Relaxed structures from a DFT study of AlMe2Cl adsorbed on bare Si(111), with adatoms and rest atoms (2×2)

They can include metastable forms and reference structures, such as a clean host or a free molecule. Learned potentials proposed many of the starting structures, and made any amorphous part.

A slab (AlC2ClH18Si75), relaxed in r2SCAN+rVV10 with the first 36 atoms held:
97
Lattice="13.3149 0 0 -6.6574 11.531 0 0 0 31" pbc="T T F"
H 2.221 0.004 5
H 8.894 0.004 5.002
H 5.543 1.939 5.002
H 12.199 1.91 5.002
H 2.236 3.848 5.002
H 8.879 3.847 5
H -1.115 5.782 5.002
H 5.541 5.754 5.002
H -4.421 7.691 5.002
H 2.221 7.691 5
H -1.116 9.598 5.002
H 5.543 9.626 5.002
Si 2.219 0 6.497
Si 8.877 0 6.497
Si -1.11 1.922 6.497
Si 5.548 1.922 6.497
Si 2.219 3.844 6.497
Si 8.877 3.844 6.497
Si -1.11 5.766 6.497
Si 5.548 5.766 6.497
Si -4.438 7.687 6.497
Si 2.219 7.687 6.497
Si -1.11 9.609 6.497
Si 5.548 9.609 6.497
Si 0 0 7.282
Si 6.657 0 7.282
Si 3.329 1.922 7.282
Si 9.986 1.922 7.282
Si 0 3.844 7.282
Si 6.657 3.844 7.282
Si -3.329 5.766 7.282
Si 3.329 5.766 7.282
Si 0 7.687 7.282
Si 6.657 7.687 7.282
Si -3.329 9.609 7.282
Si 3.329 9.609 7.282
Si 0.048 0.002 9.613
Si 3.3 1.867 9.625
Si 9.95 1.981 9.616
Si 6.736 3.835 9.634
Si 9.955 5.704 9.629
Si 3.298 5.831 9.629
Si 0.078 7.7 9.635
Si 3.292 9.553 9.617
Si -3.357 9.668 9.625
Si 6.661 0.002 9.683
Si -0.006 3.856 9.662
Si 6.651 7.679 9.663
Si 11.078 0.002 10.065
Si 4.444 3.848 10.071
Si -2.214 7.685 10.073
Si 4.446 0.002 10.53
Si 1.101 1.941 10.473
Si 7.77 1.902 10.546
Si -2.207 3.84 10.523
Si 1.105 5.758 10.518
Si 7.763 5.777 10.518
Si 4.45 7.694 10.522
Si 1.112 9.633 10.546
Si 7.759 9.594 10.474
Si 11.105 0.005 12.297
Si 4.471 3.848 12.341
Si -2.186 7.695 12.344
Si 1.132 1.887 12.857
Si 10.959 3.835 12.926
Si 7.85 5.638 12.924
Si 1.19 5.899 12.924
Si 4.301 7.703 12.925
Si -5.527 9.65 12.859
Si 4.353 0.004 12.955
Si 7.876 2.018 12.966
Si 1.22 9.519 12.965
Si 12.136 1.802 13.446
Si 2.351 3.863 13.448
Si 5.505 5.691 13.448
Si -1.154 5.848 13.45
Si 5.476 9.736 13.443
Si 9.098 0.003 13.544
Si 5.522 2.035 13.488
Si -4.307 7.674 13.451
Si -1.134 9.505 13.489
Si 2.145 0.004 13.804
Si 8.887 3.85 14.042
Si 2.23 7.686 14.042
Si 4.442 3.87 14.744
Si -2.215 7.669 14.746
Si 11.346 0.001 14.847
Al 1.662 0.033 16.302
H 1.507 2.599 16.554
H -5.013 9.005 16.651
Cl 5.816 11.52 16.795
C 2.01 1.788 17.089
H 3.083 2.009 17.073
H -3.466 9.701 17.125
C -4.55 9.861 17.15
H 1.682 1.831 18.131
H -4.861 9.837 18.198

A slab (AlC2ClH18Si75), relaxed in r2SCAN+rVV10 with the first 36 atoms held:
97
Lattice="13.3149 0 0 -6.6574 11.531 0 0 0 31" pbc="T T F"
H 2.221 0.004 5
H 8.894 0.004 5.002
H 5.543 1.939 5.002
H 12.199 1.91 5.002
H 2.236 3.848 5.002
H 8.879 3.847 5
H -1.115 5.782 5.002
H 5.541 5.754 5.002
H -4.421 7.691 5.002
H 2.221 7.691 5
H -1.116 9.598 5.002
H 5.543 9.626 5.002
Si 2.219 0 6.497
Si 8.877 0 6.497
Si -1.11 1.922 6.497
Si 5.548 1.922 6.497
Si 2.219 3.844 6.497
Si 8.877 3.844 6.497
Si -1.11 5.766 6.497
Si 5.548 5.766 6.497
Si -4.438 7.687 6.497
Si 2.219 7.687 6.497
Si -1.11 9.609 6.497
Si 5.548 9.609 6.497
Si 0 0 7.282
Si 6.657 0 7.282
Si 3.329 1.922 7.282
Si 9.986 1.922 7.282
Si 0 3.844 7.282
Si 6.657 3.844 7.282
Si -3.329 5.766 7.282
Si 3.329 5.766 7.282
Si 0 7.687 7.282
Si 6.657 7.687 7.282
Si -3.329 9.609 7.282
Si 3.329 9.609 7.282
Si 0.066 0.002 9.625
Si 3.299 1.867 9.623
Si 9.95 1.985 9.629
Si 6.73 3.845 9.627
Si 9.951 5.706 9.627
Si 3.295 5.828 9.627
Si 0.073 7.69 9.627
Si 3.292 9.549 9.629
Si -3.359 9.667 9.623
Si 6.665 0.002 9.664
Si -0.003 3.853 9.664
Si 6.654 7.682 9.664
Si 11.093 0.001 10.073
Si 4.442 3.848 10.071
Si -2.216 7.685 10.071
Si 4.46 0.001 10.5
Si 1.101 1.943 10.497
Si 7.759 1.91 10.526
Si -2.204 3.845 10.521
Si 1.105 5.756 10.521
Si 7.762 5.779 10.521
Si 4.453 7.689 10.522
Si 1.101 9.624 10.526
Si 7.759 9.591 10.497
Si 11.092 0.007 12.341
Si 4.455 3.853 12.337
Si -2.202 7.692 12.336
Si 4.366 0.005 12.891
Si 1.153 1.864 12.892
Si 7.841 2.049 12.935
Si 10.949 3.854 12.926
Si 7.842 5.642 12.926
Si 1.183 5.896 12.925
Si 4.292 7.686 12.927
Si 1.184 9.489 12.934
Si -5.505 9.676 12.893
Si 8.984 0.003 13.462
Si 12.139 1.837 13.461
Si 5.501 2.026 13.478
Si 2.346 3.864 13.457
Si 5.499 5.678 13.457
Si -1.159 5.862 13.454
Si -4.311 7.673 13.457
Si -1.156 9.514 13.48
Si 5.481 9.704 13.461
Si 2.221 0.005 13.819
Si 8.878 3.848 14.041
Si 2.22 7.69 14.04
Si 11.098 0.004 14.745
Si 4.447 3.843 14.744
Si -2.209 7.692 14.743
Al 2.456 0.015 16.375
Cl 4.661 0.013 16.477
H 2.15 2.596 16.595
H -4.503 8.964 16.58
H 0.608 1.765 16.779
H 7.269 9.79 16.779
C 1.677 1.704 17.014
C -4.976 9.852 17.008
H 1.766 1.78 18.103
H -4.879 9.77 18.096

A slab (AlC2ClH18Si75), relaxed in r2SCAN+rVV10 with the first 36 atoms held:
97
Lattice="13.3149 0 0 -6.6574 11.531 0 0 0 31" pbc="T T F"
H 2.221 0.004 5
H 8.894 0.004 5.002
H 5.543 1.939 5.002
H 12.199 1.91 5.002
H 2.236 3.848 5.002
H 8.879 3.847 5
H -1.115 5.782 5.002
H 5.541 5.754 5.002
H -4.421 7.691 5.002
H 2.221 7.691 5
H -1.116 9.598 5.002
H 5.543 9.626 5.002
Si 2.219 0 6.497
Si 8.877 0 6.497
Si -1.11 1.922 6.497
Si 5.548 1.922 6.497
Si 2.219 3.844 6.497
Si 8.877 3.844 6.497
Si -1.11 5.766 6.497
Si 5.548 5.766 6.497
Si -4.438 7.687 6.497
Si 2.219 7.687 6.497
Si -1.11 9.609 6.497
Si 5.548 9.609 6.497
Si 0 0 7.282
Si 6.657 0 7.282
Si 3.329 1.922 7.282
Si 9.986 1.922 7.282
Si 0 3.844 7.282
Si 6.657 3.844 7.282
Si -3.329 5.766 7.282
Si 3.329 5.766 7.282
Si 0 7.687 7.282
Si 6.657 7.687 7.282
Si -3.329 9.609 7.282
Si 3.329 9.609 7.282
Si 0.059 0.018 9.61
Si 6.655 0.033 9.645
Si 3.314 1.844 9.642
Si 9.962 2.014 9.643
Si 6.735 3.85 9.63
Si 9.977 5.738 9.648
Si 3.318 5.821 9.608
Si 0 7.688 9.629
Si -3.33 9.631 9.636
Si 3.323 9.554 9.605
Si -0.017 3.818 9.653
Si 6.635 7.671 9.67
Si 11.091 0.019 10.064
Si 4.447 3.837 10.074
Si -2.249 7.684 10.334
Si 1.115 5.733 10.369
Si 1.118 9.641 10.358
Si 7.749 9.603 10.407
Si 1.116 1.928 10.52
Si 7.769 1.922 10.53
Si 7.771 5.781 10.519
Si -2.186 11.501 10.545
Si -2.194 3.874 10.582
Si 4.423 7.687 10.558
Si 11.096 0.043 12.333
Si 4.46 3.83 12.347
Si -2.194 7.692 12.647
Si 1.134 5.763 12.702
Si 1.158 9.623 12.687
Si 7.713 9.685 12.757
Si 1.153 1.832 12.94
Si 7.854 2.089 12.945
Si 7.792 5.651 12.927
Si 11.04 3.921 13.024
Si 4.269 7.684 13.01
Si -2.185 11.461 12.97
Si 8.987 0.034 13.408
Si 2.348 3.844 13.429
Si -4.459 7.731 13.413
Si 12.134 1.836 13.486
Si 5.511 2.031 13.477
Si 5.468 5.658 13.496
Si 5.434 9.731 13.471
Si -0.976 9.448 13.63
Si -1.005 5.92 13.652
Si 1.982 7.692 13.682
Si -4.41 11.445 13.757
Si 8.902 3.888 14.05
Si 11.067 0.006 14.753
Si 4.424 3.843 14.766
Si -0.039 7.695 15.328
Cl -4.292 8.094 15.572
Al -4.406 10.609 16.124
H -1.829 10.541 16.424
H 6.445 10.002 16.631
C -2.692 10.822 17.034
C -6.103 10.622 17.099
H 0.155 0.109 17.165
H 4.102 0.339 17.325
H -2.652 10.226 17.95
H 7.35 10.261 18.123

A slab (AlC2ClH18Si75), relaxed in r2SCAN+rVV10 with the first 36 atoms held:
97
Lattice="13.3149 0 0 -6.6574 11.531 0 0 0 31" pbc="T T F"
H 2.221 0.004 5
H 8.894 0.004 5.002
H 5.543 1.939 5.002
H 12.199 1.91 5.002
H 2.236 3.848 5.002
H 8.879 3.847 5
H -1.115 5.782 5.002
H 5.541 5.754 5.002
H -4.421 7.691 5.002
H 2.221 7.691 5
H -1.116 9.598 5.002
H 5.543 9.626 5.002
Si 2.219 0 6.497
Si 8.877 0 6.497
Si -1.11 1.922 6.497
Si 5.548 1.922 6.497
Si 2.219 3.844 6.497
Si 8.877 3.844 6.497
Si -1.11 5.766 6.497
Si 5.548 5.766 6.497
Si -4.438 7.687 6.497
Si 2.219 7.687 6.497
Si -1.11 9.609 6.497
Si 5.548 9.609 6.497
Si 0 0 7.282
Si 6.657 0 7.282
Si 3.329 1.922 7.282
Si 9.986 1.922 7.282
Si 0 3.844 7.282
Si 6.657 3.844 7.282
Si -3.329 5.766 7.282
Si 3.329 5.766 7.282
Si 0 7.687 7.282
Si 6.657 7.687 7.282
Si -3.329 9.609 7.282
Si 3.329 9.609 7.282
Si 6.655 0.03 9.646
Si 3.301 1.87 9.617
Si 9.97 1.948 9.647
Si 6.746 3.818 9.643
Si 9.95 5.701 9.623
Si 3.284 5.803 9.606
Si 0.056 7.668 9.608
Si 6.684 7.672 9.642
Si 3.333 9.616 9.63
Si -3.388 9.663 9.638
Si -6.641 11.53 9.641
Si 0 3.867 9.678
Si 4.454 3.842 10.068
Si -2.229 7.686 10.066
Si 11.107 0.032 10.348
Si 4.461 7.669 10.361
Si 1.082 9.62 10.365
Si 1.106 1.937 10.457
Si -2.211 3.847 10.504
Si 7.764 5.765 10.526
Si 7.721 9.596 10.531
Si -2.207 11.528 10.488
Si 7.784 1.887 10.581
Si 1.119 5.778 10.562
Si 4.467 3.828 12.338
Si -2.234 7.675 12.34
Si 11.101 0.011 12.66
Si 4.432 7.648 12.692
Si 1.104 9.587 12.699
Si 1.135 1.946 12.83
Si 4.387 0.008 12.892
Si 10.994 3.873 12.891
Si 7.864 5.601 12.939
Si 7.869 1.931 13.023
Si 1.195 5.913 13.019
Si 7.681 9.587 12.953
Si 5.52 5.656 13.411
Si -1.163 9.492 13.416
Si 5.518 2.036 13.481
Si 2.381 3.875 13.494
Si -1.164 5.882 13.483
Si -4.32 7.652 13.466
Si -1.117 1.939 13.576
Si 5.336 9.59 13.632
Si 2.309 11.357 13.645
Si 2.348 7.894 13.685
Si -4.49 11.524 13.652
Si 8.918 3.803 14.026
Si 4.463 3.861 14.758
Si -2.209 7.698 14.757
Si 3.342 9.64 15.339
C 12.205 1.787 15.464
H 12.535 0.788 15.77
H 11.199 1.928 15.865
H -0.454 2.534 15.919
Al -4.649 11.496 16.083
H 6.74 9.976 16.76
H -5.047 9.132 16.908
Cl 2.881 1.587 17.122
C -5.536 10.096 17.084
H -5.533 10.288 18.159

A slab (AlC2ClH18Si75), relaxed in r2SCAN+rVV10 with the first 36 atoms held:
97
Lattice="13.3149 0 0 -6.6574 11.531 0 0 0 31" pbc="T T F"
H 2.221 0.004 5
H 8.894 0.004 5.002
H 5.543 1.939 5.002
H 12.199 1.91 5.002
H 2.236 3.848 5.002
H 8.879 3.847 5
H -1.115 5.782 5.002
H 5.541 5.754 5.002
H -4.421 7.691 5.002
H 2.221 7.691 5
H -1.116 9.598 5.002
H 5.543 9.626 5.002
Si 2.219 0 6.497
Si 8.877 0 6.497
Si -1.11 1.922 6.497
Si 5.548 1.922 6.497
Si 2.219 3.844 6.497
Si 8.877 3.844 6.497
Si -1.11 5.766 6.497
Si 5.548 5.766 6.497
Si -4.438 7.687 6.497
Si 2.219 7.687 6.497
Si -1.11 9.609 6.497
Si 5.548 9.609 6.497
Si 0 0 7.282
Si 6.657 0 7.282
Si 3.329 1.922 7.282
Si 9.986 1.922 7.282
Si 0 3.844 7.282
Si 6.657 3.844 7.282
Si -3.329 5.766 7.282
Si 3.329 5.766 7.282
Si 0 7.687 7.282
Si 6.657 7.687 7.282
Si -3.329 9.609 7.282
Si 3.329 9.609 7.282
Si 0.046 0.051 9.575
Si 3.305 1.852 9.645
Si 6.746 3.846 9.635
Si 3.319 5.83 9.632
Si 6.62 7.637 9.624
Si -0.006 7.692 9.645
Si 3.326 9.547 9.604
Si -3.273 9.616 9.613
Si 6.65 0.036 9.656
Si 9.98 1.94 9.663
Si -0.01 3.83 9.673
Si 9.977 5.749 9.665
Si 4.456 3.84 10.078
Si 7.769 9.599 10.105
Si 4.473 11.474 10.201
Si 1.11 5.757 10.43
Si -2.235 7.68 10.438
Si 1.117 9.639 10.36
Si 1.114 1.927 10.542
Si 7.772 1.919 10.547
Si -2.215 3.848 10.538
Si 7.766 5.784 10.529
Si 4.441 7.702 10.573
Si -2.204 11.514 10.556
Si 7.671 9.645 12.34
Si 4.396 3.81 12.356
Si 11.05 0.152 12.455
Si 1.173 9.672 12.67
Si 1.162 5.809 12.792
Si -2.282 7.796 12.798
Si 7.766 5.727 12.941
Si 1.077 1.806 12.969
Si 7.837 2.086 12.959
Si 10.942 3.826 12.95
Si 4.388 7.736 13.035
Si -2.252 11.473 13.001
Si -1.135 5.801 13.433
Si 8.981 0.061 13.511
Si 5.479 2.033 13.498
Si 2.317 3.81 13.486
Si 5.444 5.645 13.474
Si 8.703 7.878 13.519
Si 12.091 1.86 13.613
Si -4.555 11.282 13.606
Si 2.099 7.782 13.713
Si -0.961 9.573 13.678
Si 5.726 9.669 13.709
Si 8.849 3.928 14.046
Si 4.421 3.85 14.766
Si 4.41 11.494 14.929
Si -5.5 9.543 15.036
Al 0.358 8.355 15.481
Cl -0.871 6.226 15.612
C -5.467 9.549 16.912
H 7.418 8.624 17.299
H -4.441 9.638 17.275
H 7.267 10.392 17.294
C 0.61 8.781 17.363
H 1.168 9.716 17.464
H 1.175 8.002 17.88
H -0.344 8.908 17.88

A slab (AlC2ClH18Si75), relaxed in r2SCAN+rVV10 with the first 36 atoms held:
97
Lattice="13.3149 0 0 -6.6574 11.531 0 0 0 31" pbc="T T F"
H 2.221 0.004 5
H 8.894 0.004 5.002
H 5.543 1.939 5.002
H 12.199 1.91 5.002
H 2.236 3.848 5.002
H 8.879 3.847 5
H -1.115 5.782 5.002
H 5.541 5.754 5.002
H -4.421 7.691 5.002
H 2.221 7.691 5
H -1.116 9.598 5.002
H 5.543 9.626 5.002
Si 2.219 0 6.497
Si 8.877 0 6.497
Si -1.11 1.922 6.497
Si 5.548 1.922 6.497
Si 2.219 3.844 6.497
Si 8.877 3.844 6.497
Si -1.11 5.766 6.497
Si 5.548 5.766 6.497
Si -4.438 7.687 6.497
Si 2.219 7.687 6.497
Si -1.11 9.609 6.497
Si 5.548 9.609 6.497
Si 0 0 7.282
Si 6.657 0 7.282
Si 3.329 1.922 7.282
Si 9.986 1.922 7.282
Si 0 3.844 7.282
Si 6.657 3.844 7.282
Si -3.329 5.766 7.282
Si 3.329 5.766 7.282
Si 0 7.687 7.282
Si 6.657 7.687 7.282
Si -3.329 9.609 7.282
Si 3.329 9.609 7.282
Si -0.002 0.005 9.648
Si 3.292 1.869 9.615
Si 9.99 1.93 9.627
Si 6.71 3.876 9.596
Si 9.954 5.71 9.622
Si 3.287 5.833 9.626
Si 0.085 7.709 9.641
Si -3.365 9.663 9.619
Si -0.001 11.496 9.631
Si 0.006 3.853 9.656
Si 6.657 7.665 9.681
Si 3.32 9.601 9.659
Si 4.432 3.849 10.063
Si -2.21 7.69 10.068
Si 7.735 1.917 10.31
Si 11.088 0 10.403
Si 4.457 0.003 10.47
Si 1.1 1.928 10.475
Si -2.207 3.844 10.46
Si 1.099 5.761 10.529
Si 4.444 7.692 10.508
Si 7.752 9.601 10.467
Si 7.78 5.755 10.562
Si 1.124 9.636 10.566
Si 4.432 3.88 12.333
Si -2.203 7.678 12.342
Si 7.736 1.943 12.621
Si 11.059 0.07 12.733
Si 11.07 3.834 12.827
Si 4.401 0.001 12.864
Si 1.136 1.936 12.855
Si 1.197 5.937 12.943
Si 4.312 7.657 12.901
Si -5.516 9.59 12.851
Si 7.834 5.595 13.011
Si 1.188 9.596 12.997
Si 5.509 2.044 13.421
Si -1.146 5.867 13.438
Si 2.351 3.895 13.451
Si 5.49 5.66 13.485
Si -4.291 7.632 13.494
Si -1.148 9.497 13.457
Si 5.506 9.626 13.497
Si 2.203 0.002 13.656
Si 8.848 0.176 13.665
Si -1.092 1.945 13.654
Si 8.913 3.596 13.738
Si 2.24 7.742 14.034
Si 4.451 3.829 14.743
Si -2.192 7.681 14.747
C 2.233 0.005 15.541
Si 8.712 1.834 15.504
Cl 5.425 9.885 15.603
H 2.744 0.897 15.911
Al 11.146 1.635 15.879
H -3.9 10.656 15.918
H -5.441 11.525 15.934
H -0.178 1.15 17.465
C 12.099 1.467 17.576
H -1.212 2.441 18.078
H 11.594 0.767 18.246
